Relaxed point defects in CaPrPd6 (P4/mmm)

Each is one defect in a periodic cell, named by the atoms that it adds and removes. Nearby atoms may have rearranged, and its site needn't be the most stable one. Unless it was free, the lattice is the bulk crystal's, which may come from another functional.

One interstitial C atom (CCa16Pd96Pr16), relaxed in r2SCAN with the lattice free:
129
Lattice="8.3142 0 0 8.3142 8.3142 0 -20.7854 -20.7855 32.952" pbc="T T T"
Pd 2.072 -0.013 0.048
Pd 4.156 2.071 0.048
Pd 8.303 2.071 0.048
Pd 6.229 4.15 0.01
Pd 10.386 4.155 0.048
Pd 8.307 6.228 0.01
Pd 12.465 6.228 0.01
Pd 14.543 8.306 0.01
Ca -0.017 -0.018 2.025
Ca 4.162 -0.018 2.025
Pd 2.072 2.071 2.021
Pd 6.229 2.071 2.026
Ca 4.162 4.16 2.025
Ca 8.297 4.16 2.025
Pd 6.229 6.228 2.02
Pd 10.386 6.228 2.026
Pd -0.009 -2.086 4.027
Pd 4.153 -2.086 4.027
Pd 2.072 -0.008 4.011
Pd 6.229 -0.01 4.027
Pd 4.151 2.071 4.011
Pd 8.307 2.071 4.011
Pd 6.229 4.152 4.027
Pd 10.386 4.15 4.011
Pd -2.085 -2.086 6.023
Pd 2.072 -2.086 6.014
Ca -0.005 -0.006 6.015
Ca 4.149 -0.006 6.015
Pd 2.072 2.071 6.008
Pd 6.229 2.071 6.014
Ca 4.149 4.148 6.015
Ca 8.309 4.148 6.015
Pd -2.085 -4.166 8.037
Pd 2.072 -4.166 8.037
Pd -0.005 -2.086 8.037
Pd 4.15 -2.086 8.037
Pd 2.072 -0.007 8.037
Pd 6.229 -0.006 8.037
Pd 4.15 2.071 8.037
Pd 8.309 2.071 8.037
Pd -6.242 -6.243 10.144
Pd -2.085 -6.243 10.142
Pr -4.163 -4.165 10.116
Pr -0.006 -4.165 10.116
Pd -2.085 -2.086 10.14
Pd 2.072 -2.086 10.142
Pr -0.006 -0.008 10.116
Pr 4.151 -0.008 10.116
Pd -4.163 -6.243 12.246
Pd -0.006 -6.243 12.246
Pd -2.085 -4.164 12.246
Pd 2.072 -4.165 12.246
Pd -0.006 -2.086 12.246
Pd 4.151 -2.086 12.246
Pd 2.072 -0.008 12.246
Pd 6.229 -0.008 12.246
Pr -8.32 -8.322 14.353
Pr -4.164 -8.322 14.353
Pd -6.242 -6.243 14.352
Pd -2.085 -6.243 14.354
Pr -4.164 -4.165 14.353
Pr -0.006 -4.165 14.353
Pd -2.085 -2.086 14.355
Pd 2.072 -2.086 14.354
Pd -6.242 -8.322 16.468
Pd -2.085 -8.322 16.467
Pd -4.163 -6.243 16.468
Pd -0.006 -6.243 16.468
Pd -2.085 -4.165 16.467
Pd 2.072 -4.165 16.468
Pd -0.006 -2.086 16.467
Pd 4.151 -2.086 16.467
Pd -10.399 -10.4 18.58
Pd -6.242 -10.4 18.582
Pr -8.321 -8.322 18.582
Pr -4.163 -8.322 18.582
Pd -6.242 -6.243 18.582
Pd -2.085 -6.243 18.582
Pr -4.163 -4.164 18.582
Pr -0.007 -4.164 18.582
Pd -10.399 -12.479 20.689
Pd -6.242 -12.48 20.687
Pd -8.321 -10.4 20.689
Pd -4.163 -10.4 20.689
Pd -6.242 -8.321 20.687
Pd -2.085 -8.322 20.689
Pd -4.164 -6.243 20.687
Pd -0.006 -6.243 20.687
Pr -12.482 -12.483 22.821
Pr -8.316 -12.483 22.821
Pd -10.399 -10.4 22.791
Pd -6.242 -10.4 22.789
Pr -8.316 -8.318 22.821
Pr -4.168 -8.318 22.821
Pd -6.242 -6.243 22.79
Pd -2.085 -6.243 22.789
Pd -12.474 -14.557 24.915
Pd -8.324 -14.557 24.915
Pd -10.399 -12.48 24.886
Pd -6.242 -12.475 24.915
Pd -8.319 -10.4 24.886
Pd -4.165 -10.4 24.886
Pd -6.242 -8.326 24.915
Pd -2.085 -8.321 24.886
Ca -16.673 -16.674 26.914
Ca -12.44 -16.674 26.914
Pd -14.556 -14.557 26.883
Pd -10.399 -14.557 26.938
Ca -12.44 -12.441 26.914
Ca -8.359 -12.441 26.914
Pd -10.399 -10.4 26.944
Pd -6.242 -10.4 26.938
Pd -14.556 -16.653 28.948
C -14.556 -14.557 28.937
Pd -12.46 -14.557 28.948
Pd -8.338 -14.557 28.948
Pd -6.242 -12.461 28.948
Pd -10.399 -16.631 28.957
Pd -10.399 -12.483 28.957
Pd -8.316 -10.4 28.957
Pd -4.168 -10.4 28.957
Pd -18.713 -18.714 30.986
Pd -14.556 -18.714 30.975
Ca -16.67 -16.671 30.993
Ca -12.443 -16.671 30.993
Pd -14.556 -14.557 31.011
Pd -10.399 -14.557 30.975
Ca -12.443 -12.444 30.993
Ca -8.355 -12.444 30.993
